Relaxed crystal structures

ScInTe3 (Cmc21), relaxed in optB86b-vdW:
{"group": "Cmc2_1", "cell": {"a": 4.271, "b": 21.672, "c": 7.055}, "sites": [["Sc", "4a", 0, 0.1669, 0], ["In", "4a", 0, 0.3799, 0.0847], ["Te", "4a", 0, 0.0561, 0.7602], ["Te", "4a", 0, 0.2659, 0.2894], ["Te", "4a", 0, 0.3982, 0.6959]]}

InAsTe3 (P21/m), relaxed in optB86b-vdW:
{"group": "P2_1/m", "cell": {"a": 7.069, "b": 4.197, "c": 10.058, "beta": 90.27}, "sites": [["In", "2e", 0.0882, 0.25, 0.3166], ["As", "2e", 0.4046, 0.25, 0.7001], ["Te", "2e", 0.0831, 0.25, 0.8515], ["Te", "2e", 0.4398, 0.25, 0.1499], ["Te", "2e", 0.7444, 0.25, 0.4988]]}

InAsTe3 (R3m), relaxed in optB86b-vdW:
{"group": "R3m", "cell": {"a": 4.207, "c": 28.723}, "sites": [["In", "3a", 0, 0, 0.3964], ["As", "3a", 0, 0, 0.5988], ["Te", "3a", 0, 0, -0.0037], ["Te", "3a", 0, 0, 0.7854], ["Te", "3a", 0, 0, 0.2129]]}

InGeTe3 (P-31m), relaxed in optB86b-vdW:
{"group": "P-31m", "cell": {"a": 7.178, "c": 7.126}, "sites": [["In", "2c", "1/3", "2/3", 0], ["Ge", "2e", 0, 0, 0.1706], ["Te", "6k", 0.3487, 0, 0.2711]]}

BiInSe3 (R3m), relaxed in optB86b-vdW:
{"group": "R3m", "cell": {"a": 4.075, "c": 28.366}, "sites": [["Bi", "3a", 0, 0, 0], ["In", "3a", 0, 0, 0.2002], ["Se", "3a", 0, 0, 0.39], ["Se", "3a", 0, 0, 0.5959], ["Se", "3a", 0, 0, 0.8199]]}

BiInSe3 (R-3m), relaxed in optB86b-vdW:
{"group": "R-3m", "cell": {"a": 4.077, "c": 56.816}, "sites": [["Bi", "6c", 0, 0, 0.052], ["In", "6c", 0, 0, 0.4519], ["Se", "6c", 0, 0, 0.3569], ["Se", "6c", 0, 0, 0.7536], ["Se", "6c", 0, 0, 0.1417]]}

InSiSe3 (P-31m), relaxed in optB86b-vdW:
{"group": "P-31m", "cell": {"a": 6.554, "c": 6.738}, "sites": [["In", "2c", "1/3", "2/3", 0], ["Si", "2e", 0, 0, 0.1701], ["Se", "6k", 0.3371, 0, 0.2666]]}
